Relaxed structures: V3Ru4Zn

In V3Ru4Zn, every V atom was replaced by Nb, Mo or Ta. Each began in the structure of V3Ru4Zn, and the atoms and the lattice relaxed within its symmetry.

V3Ru4Zn (R-3m), relaxed in PBEsol (our DFT code):
{"group": "R-3m", "cell": {"a": 4.195, "c": 20.571}, "sites": [["Ru", "6c", 0, 0, 0.122], ["Ru", "6c", 0, 0, 0.3721], ["V", "3a", 0, 0, 0], ["V", "6c", 0, 0, 0.2468], ["Zn", "3b", 0, 0, 0.5]]}

V3Ru4Zn (R-3m), relaxed in N12 (VASP):
{"group": "R-3m", "cell": {"a": 4.207, "c": 20.59}, "sites": [["Ru", "6c", 0, 0, 0.1215], ["Ru", "6c", 0, 0, 0.3715], ["V", "3a", 0, 0, 0], ["V", "6c", 0, 0, 0.2463], ["Zn", "3b", 0, 0, 0.5]]}

V3Ru4Zn (R-3m), relaxed in r2SCAN+SOC (our DFT code):
{"group": "R-3m", "cell": {"a": 4.217, "c": 20.674}, "sites": [["Ru", "6c", 0, 0, 0.1217], ["Ru", "6c", 0, 0, 0.3718], ["V", "3a", 0, 0, 0], ["V", "6c", 0, 0, 0.2465], ["Zn", "3b", 0, 0, 0.5]]}

V3Ru4Zn (R-3m), relaxed in HSE06 (our DFT code):
{"group": "R-3m", "cell": {"a": 4.203, "c": 20.577}, "sites": [["Ru", "6c", 0, 0, 0.1208], ["Ru", "6c", 0, 0, 0.3709], ["V", "3a", 0, 0, 0], ["V", "6c", 0, 0, 0.2462], ["Zn", "3b", 0, 0, 0.5]]}

Nb3Ru4Zn (R-3m), relaxed in PBEsol (our DFT code):
{"group": "R-3m", "cell": {"a": 4.375, "c": 21.523}, "sites": [["Nb", "3a", 0, 0, 0], ["Nb", "6c", 0, 0, 0.2456], ["Ru", "6c", 0, 0, 0.1239], ["Ru", "6c", 0, 0, 0.3741], ["Zn", "3b", 0, 0, 0.5]]}

Nb3Ru4Zn (R-3m), relaxed in N12 (VASP):
{"group": "R-3m", "cell": {"a": 4.386, "c": 21.572}, "sites": [["Nb", "3a", 0, 0, 0], ["Nb", "6c", 0, 0, 0.2454], ["Ru", "6c", 0, 0, 0.1237], ["Ru", "6c", 0, 0, 0.3739], ["Zn", "3b", 0, 0, 0.5]]}

Nb3Ru4Zn (R-3m), relaxed in r2SCAN+SOC (our DFT code):
{"group": "R-3m", "cell": {"a": 4.401, "c": 21.662}, "sites": [["Nb", "3a", 0, 0, 0], ["Nb", "6c", 0, 0, 0.2453], ["Ru", "6c", 0, 0, 0.1238], ["Ru", "6c", 0, 0, 0.374], ["Zn", "3b", 0, 0, 0.5]]}

Nb3Ru4Zn (R-3m), relaxed in HSE06 (our DFT code):
{"group": "R-3m", "cell": {"a": 4.382, "c": 21.576}, "sites": [["Nb", "3a", 0, 0, 0], ["Nb", "6c", 0, 0, 0.2455], ["Ru", "6c", 0, 0, 0.1236], ["Ru", "6c", 0, 0, 0.3739], ["Zn", "3b", 0, 0, 0.5]]}

Mo3Ru4Zn (R-3m), unstable to distortion according to a learned potential, relaxed in PBEsol (our DFT code):
{"group": "R-3m", "cell": {"a": 4.285, "c": 21.349}, "sites": [["Mo", "3a", 0, 0, 0], ["Mo", "6c", 0, 0, 0.2528], ["Ru", "6c", 0, 0, 0.1265], ["Ru", "6c", 0, 0, 0.3814], ["Zn", "3b", 0, 0, 0.5]]}

Mo3Ru4Zn (R-3m), unstable to distortion according to a learned potential, relaxed in N12 (VASP):
{"group": "R-3m", "cell": {"a": 4.295, "c": 21.424}, "sites": [["Mo", "3a", 0, 0, 0], ["Mo", "6c", 0, 0, 0.2525], ["Ru", "6c", 0, 0, 0.1266], ["Ru", "6c", 0, 0, 0.3814], ["Zn", "3b", 0, 0, 0.5]]}

Mo3Ru4Zn (R-3m), unstable to distortion according to a learned potential, relaxed in r2SCAN+SOC (our DFT code):
{"group": "R-3m", "cell": {"a": 4.304, "c": 21.489}, "sites": [["Mo", "3a", 0, 0, 0], ["Mo", "6c", 0, 0, 0.252], ["Ru", "6c", 0, 0, 0.1265], ["Ru", "6c", 0, 0, 0.3813], ["Zn", "3b", 0, 0, 0.5]]}

Mo3Ru4Zn (R-3m), unstable to distortion according to a learned potential, relaxed in HSE06 (our DFT code):
{"group": "R-3m", "cell": {"a": 4.273, "c": 21.483}, "sites": [["Mo", "3a", 0, 0, 0], ["Mo", "6c", 0, 0, 0.2518], ["Ru", "6c", 0, 0, 0.1263], ["Ru", "6c", 0, 0, 0.3816], ["Zn", "3b", 0, 0, 0.5]]}

Ta3Ru4Zn (R-3m), relaxed in N12 (VASP):
{"group": "R-3m", "cell": {"a": 4.38, "c": 21.565}, "sites": [["Ru", "6c", 0, 0, 0.1239], ["Ru", "6c", 0, 0, 0.3739], ["Ta", "3a", 0, 0, 0], ["Ta", "6c", 0, 0, 0.2458], ["Zn", "3b", 0, 0, 0.5]]}

Ta3Ru4Zn (R-3m), relaxed in r2SCAN+SOC (our DFT code):
{"group": "R-3m", "cell": {"a": 4.395, "c": 21.626}, "sites": [["Ru", "6c", 0, 0, 0.1239], ["Ru", "6c", 0, 0, 0.374], ["Ta", "3a", 0, 0, 0], ["Ta", "6c", 0, 0, 0.2458], ["Zn", "3b", 0, 0, 0.5]]}

Ta3Ru4Zn (R-3m), relaxed in HSE06 (our DFT code):
{"group": "R-3m", "cell": {"a": 4.385, "c": 21.584}, "sites": [["Ru", "6c", 0, 0, 0.124], ["Ru", "6c", 0, 0, 0.3741], ["Ta", "3a", 0, 0, 0], ["Ta", "6c", 0, 0, 0.246], ["Zn", "3b", 0, 0, 0.5]]}

Ta3Ru4Zn (R-3m), held on the lattice of V3Ru4Zn, relaxed in r2SCAN (our DFT code):
{"group": "R-3m", "cell": {"a": 4.217, "c": 20.672}, "sites": [["Ru", "6c", 0, 0, 0.1248], ["Ru", "6c", 0, 0, 0.3751], ["Ta", "3a", 0, 0, 0], ["Ta", "6c", 0, 0, 0.2461], ["Zn", "3b", 0, 0, 0.5]]}

Ta3Ru4Zn (R-3m), held on the lattice of V3Ru4Zn, relaxed in PBEsol (our DFT code):
{"group": "R-3m", "cell": {"a": 4.195, "c": 20.571}, "sites": [["Ru", "6c", 0, 0, 0.1249], ["Ru", "6c", 0, 0, 0.3752], ["Ta", "3a", 0, 0, 0], ["Ta", "6c", 0, 0, 0.2463], ["Zn", "3b", 0, 0, 0.5]]}

Ta3Ru4Zn (R-3m), held on the lattice of V3Ru4Zn, relaxed in N12 (VASP):
{"group": "R-3m", "cell": {"a": 4.206, "c": 20.591}, "sites": [["Ru", "6c", 0, 0, 0.1248], ["Ru", "6c", 0, 0, 0.3751], ["Ta", "3a", 0, 0, 0], ["Ta", "6c", 0, 0, 0.2462], ["Zn", "3b", 0, 0, 0.5]]}

Ta3Ru4Zn (R-3m), held on the lattice of V3Ru4Zn, relaxed in r2SCAN+SOC (our DFT code):
{"group": "R-3m", "cell": {"a": 4.217, "c": 20.674}, "sites": [["Ru", "6c", 0, 0, 0.1247], ["Ru", "6c", 0, 0, 0.375], ["Ta", "3a", 0, 0, 0], ["Ta", "6c", 0, 0, 0.2461], ["Zn", "3b", 0, 0, 0.5]]}

Ta3Ru4Zn (R-3m), held on the lattice of V3Ru4Zn, relaxed in HSE06 (our DFT code):
{"group": "R-3m", "cell": {"a": 4.204, "c": 20.574}, "sites": [["Ru", "6c", 0, 0, 0.1246], ["Ru", "6c", 0, 0, 0.3749], ["Ta", "3a", 0, 0, 0], ["Ta", "6c", 0, 0, 0.246], ["Zn", "3b", 0, 0, 0.5]]}
